Relaxed point defects in Ba2TiMnO6 (R3m)

Each is one defect in a periodic cell, named by the atoms that it adds and removes. Nearby atoms may have rearranged, and its site needn't be the most stable one. Unless it was free, the lattice is the bulk crystal's, which may come from another functional.

One O vacancy (Ba24Mn12O71Ti12), relaxed in r2SCAN:
119
Lattice="5.6966 9.8655 -0.0003 14.2415 11.5095 9.306 14.2415 8.2215 -9.3065" pbc="T T T"
Ti 14.224 8.232 -9.2
Ti 17.084 13.159 -9.194
O 14.259 9.864 -8.186
O 15.641 12.332 -8.208
O 17.079 14.821 -8.206
O 18.525 17.252 -8.185
Mn 14.254 11.511 -7.145
Mn 17.099 16.43 -7.14
O 11.407 8.01 -5.913
O 13.006 10.784 -5.916
O 15.514 10.793 -5.92
O 14.258 12.953 -5.916
O 15.852 15.708 -5.913
O 18.35 15.7 -5.917
Ba 19.948 18.082 -5.658
Ba 17.112 13.143 -5.637
Mn 14.255 11.506 -4.65
Mn 17.101 16.434 -4.643
Mn 22.784 16.446 -4.646
Ba 11.405 9.856 -3.561
Ba 14.255 14.796 -3.557
Ba 19.948 14.781 -3.552
Ba 22.809 19.733 -3.555
O 10.132 7.306 -3.501
O 14.259 10.035 -3.505
O 12.978 12.241 -3.504
O 15.527 12.243 -3.507
O 17.099 14.964 -3.501
O 18.377 17.166 -3.5
O 21.512 17.18 -3.51
O 24.06 17.181 -3.506
O 25.694 19.869 -3.509
O 26.968 22.078 -3.506
O 28.481 24.839 -3.505
O 24.338 22.125 -3.385
Ti 14.258 11.504 -2.056
Ti 25.623 21.387 -2.076
Ti 17.103 16.434 -2.044
Ti 22.789 16.439 -2.045
Ba 8.56 8.214 -1.279
Ba 11.408 13.147 -1.311
Ba 17.106 13.149 -1.293
Ba 19.95 18.078 -1.302
Ba 25.646 18.087 -1.303
Ba 28.487 23.012 -1.298
O 29.904 25.49 -1.157
O 7.129 5.724 -1.106
O 11.404 8.225 -1.136
O 10.003 10.697 -1.107
O 12.827 10.674 -1.138
O 15.685 10.684 -1.127
O 14.257 13.158 -1.137
O 15.666 15.612 -1.134
O 18.532 15.605 -1.125
O 21.353 15.614 -1.131
O 22.791 18.102 -1.133
O 24.231 20.52 -1.114
O 27.102 20.529 -1.112
O 25.672 23.018 -1.113
Ti 11.417 9.852 0.112
Ti 14.266 14.785 0.113
Ti 19.955 14.789 0.112
Ti 22.819 19.715 0.103
O 4.205 4.151 1.07
O 8.561 6.571 1.116
O 7.148 9.029 1.112
O 9.985 9.034 1.114
O 15.702 13.971 1.103
O 18.525 13.964 1.12
O 19.953 16.44 1.121
O 18.541 18.879 1.096
O 21.368 18.904 1.111
O 24.22 18.902 1.123
O 22.797 21.374 1.111
O 27.071 23.838 1.121
O 11.488 11.468 1.151
O 12.9 13.917 1.151
Ba 14.307 11.473 1.294
Ba 5.708 6.568 1.368
Ba 8.559 11.505 1.368
Ba 17.109 16.433 1.362
Ba 22.792 16.44 1.369
Ba 25.644 21.371 1.361
Mn 11.413 13.143 2.114
Mn 8.547 8.22 2.155
Mn 17.098 13.147 2.164
Mn 19.948 18.084 2.163
O 5.824 4.675 3.388
O 7.302 7.497 3.385
O 9.805 7.495 3.397
O 8.551 9.662 3.385
O 10.256 12.352 3.387
O 15.816 12.437 3.389
O 17.102 14.589 3.393
O 18.701 17.36 3.392
O 21.199 17.381 3.393
O 19.92 19.55 3.388
O 24.031 22.281 3.393
Ba 11.371 9.792 3.67
Ba 19.947 14.794 3.651
Ba 14.294 14.856 3.671
Ba 22.793 19.728 3.655
Mn 11.425 13.136 4.651
Mn 17.093 13.145 4.666
Mn 19.947 18.091 4.665
O 15.83 13.884 5.81
O 18.376 13.879 5.803
Ba 17.104 16.435 5.77
O 19.953 16.612 5.803
O 18.675 18.815 5.81
O 21.224 18.817 5.813
O 22.799 21.542 5.813
Ba 14.281 11.488 5.853
Ti 17.106 13.155 7.272
Ti 19.946 18.074 7.271
O 15.68 12.32 8.181
O 17.088 14.809 8.156
O 18.505 17.263 8.156
O 19.956 19.728 8.181
